Relaxed structures from a DFT study of a free-standing (100) film of 8 cation layers cut from tetragonal (P42/nmc) ZrO2; indexed on a 3.6 × 3.6 × 5.2 Å cell, with 3 NH3 taken up on each face per 37 Å² cell

They can include metastable forms, forms that only their symmetry keeps from distorting, and reference structures, such as a clean host or a free molecule. Many lattices were held, and may come from another functional. Learned potentials proposed many of the starting structures, and made any amorphous part.

A film (18 H, 6 N, 32 O and 16 Zr atoms), relaxed in r2SCAN+rVV10:
72
Lattice="5.2038 0 0 0 7.1895 0 0 0 33.6" pbc="T T F"
H 4.59 5.295 7.013
H 2.982 3.913 7.827
N 5.101 5.7 7.791
H 1.548 3.128 7.851
H 0.713 5.104 7.946
H 1.491 7.123 7.94
H 3.15 7.055 7.921
H 2.416 1.304 8.279
N 2.346 0.281 8.384
N 2.329 3.422 8.429
H 4.551 5.565 8.646
H 4.529 1.647 9.644
O 3.922 1.617 10.389
O 1.1 5.422 10.447
O 3.614 5.413 10.45
O 1.314 1.805 10.633
Zr 2.249 3.693 10.576
Zr 2.271 7.133 10.708
Zr 4.874 5.386 12.051
O 3.522 3.488 12.221
O 3.502 0.046 12.331
Zr 5.085 1.811 12.274
O 0.891 3.682 12.315
O 0.865 7.112 12.33
O 1.466 1.79 14.007
O 4.132 5.336 14.028
O 4.075 1.819 14.126
Zr 2.539 3.594 14.133
Zr 2.522 7.188 14.191
O 1.574 5.392 14.259
Zr 5.183 5.382 15.819
O 1.016 0.03 15.919
Zr 5.163 1.788 15.871
O 1.016 3.549 15.863
O 3.63 3.617 15.907
O 3.62 7.152 15.897
O 4.164 1.743 17.69
O 1.583 1.834 17.726
Zr 2.631 3.602 17.71
O 1.564 5.344 17.681
O 4.178 5.432 17.689
Zr 2.612 7.167 17.782
O 1.014 7.174 19.317
Zr 0.076 1.795 19.421
O 3.725 3.609 19.441
Zr 0.041 5.38 19.447
O 1.134 3.597 19.608
O 3.671 7.155 19.58
O 1.695 1.678 21.251
O 4.27 1.916 21.277
Zr 2.719 3.608 21.313
O 1.696 5.496 21.29
O 4.269 5.246 21.359
Zr 2.902 7.171 21.531
Zr 0.325 1.725 22.885
O 1.285 3.579 22.901
Zr 0.318 5.468 23.023
O 4.205 0.03 23.058
O 1.503 0.01 23.224
O 3.903 3.512 23.272
H 3.226 3.487 23.956
H 2.518 0.19 24.957
N 0.359 2.089 25.203
N 0.207 5.252 25.167
H 0.403 3.112 25.305
H 4.709 1.724 25.639
H 3.898 6.899 25.611
H 1.167 1.692 25.676
H 4.64 4.891 25.718
N 3.101 0.326 25.789
H 0.845 5.72 25.802
H 2.61 7.126 26.587

A film (18 H, 6 N, 32 O and 16 Zr atoms), relaxed in r2SCAN+rVV10:
72
Lattice="5.2038 0 0 0 7.1895 0 0 0 33.6" pbc="T T F"
H 5.202 1.863 6.994
N 4.709 1.473 7.792
H 1.78 3.269 7.775
H 1.427 0.103 7.91
H 3.09 0.077 7.943
H 3.184 4.105 7.867
H 3.912 2.091 7.968
H 2.199 5.875 8.278
N 2.413 3.739 8.413
N 2.238 6.899 8.38
H 0.087 1.611 8.624
H 4.586 5.526 9.625
O 3.909 5.497 10.31
O 1.104 1.798 10.357
O 3.606 1.76 10.525
Zr 2.291 3.516 10.555
Zr 2.282 0.071 10.699
O 1.322 5.397 10.684
Zr 4.908 1.815 12.054
O 3.546 3.742 12.212
O 0.904 0.119 12.313
O 0.922 3.487 12.316
Zr 5.092 5.381 12.272
O 3.539 7.069 12.313
O 4.133 1.838 14
O 1.467 5.409 13.968
Zr 2.543 3.602 14.118
O 4.077 5.357 14.143
Zr 2.545 0.002 14.172
O 1.583 1.792 14.27
Zr 5.193 1.806 15.807
O 1.031 3.649 15.841
O 3.64 0.055 15.888
O 3.64 3.535 15.895
Zr 5.175 5.399 15.87
O 1.037 7.148 15.913
O 1.577 1.848 17.645
O 4.169 1.764 17.699
Zr 2.643 3.601 17.702
O 1.567 5.349 17.728
O 4.163 5.419 17.659
Zr 2.607 7.186 17.761
O 1.001 0.02 19.282
Zr 0.081 1.82 19.388
Zr 0.044 5.398 19.449
O 3.72 3.658 19.461
O 1.128 3.6 19.583
O 3.657 7.076 19.556
O 1.724 1.721 21.237
O 4.283 1.829 21.209
O 1.703 5.546 21.217
Zr 2.69 3.624 21.311
O 4.256 5.249 21.437
Zr 2.947 0.03 21.52
O 1.113 3.669 22.821
Zr 0.313 1.777 22.87
Zr 0.401 5.613 22.971
O 4.23 0.051 23.12
O 1.57 0.075 23.179
N 3.673 3.04 23.388
H 2.958 2.476 23.845
H 3.852 3.771 24.081
H 3.254 0.077 24.966
O 0.14 5.128 24.969
N 0.546 2.067 25.22
H 0.6 3.079 25.368
H 4.739 5.678 25.477
H 1.36 1.587 25.623
H 4.922 1.744 25.712
H 2.073 6.519 25.788
N 2.764 0.074 25.864
H 3.407 7.009 26.606

A film (18 H, 6 N, 32 O and 16 Zr atoms), relaxed in r2SCAN+rVV10:
72
Lattice="5.2038 0 0 0 7.1895 0 0 0 33.6" pbc="T T F"
H 4.599 1.709 7.016
H 2.973 0.33 7.831
N 5.108 2.116 7.794
H 1.504 3.538 7.942
H 3.164 3.475 7.925
H 1.542 6.731 7.862
H 0.721 1.521 7.95
H 2.425 4.912 8.281
N 2.358 3.889 8.387
N 2.324 7.028 8.436
H 4.558 1.981 8.648
H 4.535 5.266 9.65
O 3.926 5.235 10.394
O 3.619 1.827 10.453
O 1.105 1.85 10.451
Zr 2.252 0.113 10.584
O 1.318 5.407 10.638
Zr 2.276 3.553 10.711
Zr 4.878 1.804 12.054
O 3.524 7.098 12.232
O 0.887 0.101 12.3
O 3.508 3.654 12.33
Zr 5.09 5.422 12.278
O 0.877 3.531 12.352
O 4.138 1.76 14.032
O 1.469 5.417 14.012
O 4.078 5.414 14.13
Zr 2.56 0.011 14.151
Zr 2.509 3.607 14.184
O 1.58 1.795 14.265
Zr 5.186 1.787 15.822
O 3.619 0.031 15.909
O 1.001 3.641 15.871
O 3.627 3.568 15.907
Zr 5.163 5.417 15.874
O 1.027 7.159 15.92
O 1.564 1.837 17.68
O 4.175 1.774 17.692
Zr 2.631 3.581 17.727
O 1.589 5.356 17.729
O 4.168 5.428 17.695
Zr 2.61 0.02 17.779
O 1.012 0.011 19.336
Zr 0.031 1.795 19.448
Zr 0.084 5.389 19.417
O 3.718 3.582 19.471
O 3.658 0.046 19.57
O 1.123 3.579 19.59
O 1.718 5.465 21.249
O 1.71 1.705 21.302
Zr 2.709 3.575 21.323
O 4.292 5.341 21.272
O 4.275 1.898 21.369
Zr 2.922 0.002 21.548
Zr 0.32 5.442 22.89
Zr 0.345 1.693 23.017
O 1.278 3.589 22.963
O 4.183 7.169 23.149
O 3.875 3.759 23.208
O 1.492 7.145 23.151
H 3.267 3.729 23.952
H 3.249 7.008 24.952
N 0.277 1.969 25.165
N 0.242 5.104 25.213
H 0.176 4.081 25.318
H 1.883 0.278 25.651
H 1.064 2.26 25.736
H 1.098 5.453 25.657
H 4.642 5.517 25.678
H 4.834 1.476 25.771
N 2.699 6.872 25.806
H 3.209 0.088 26.584
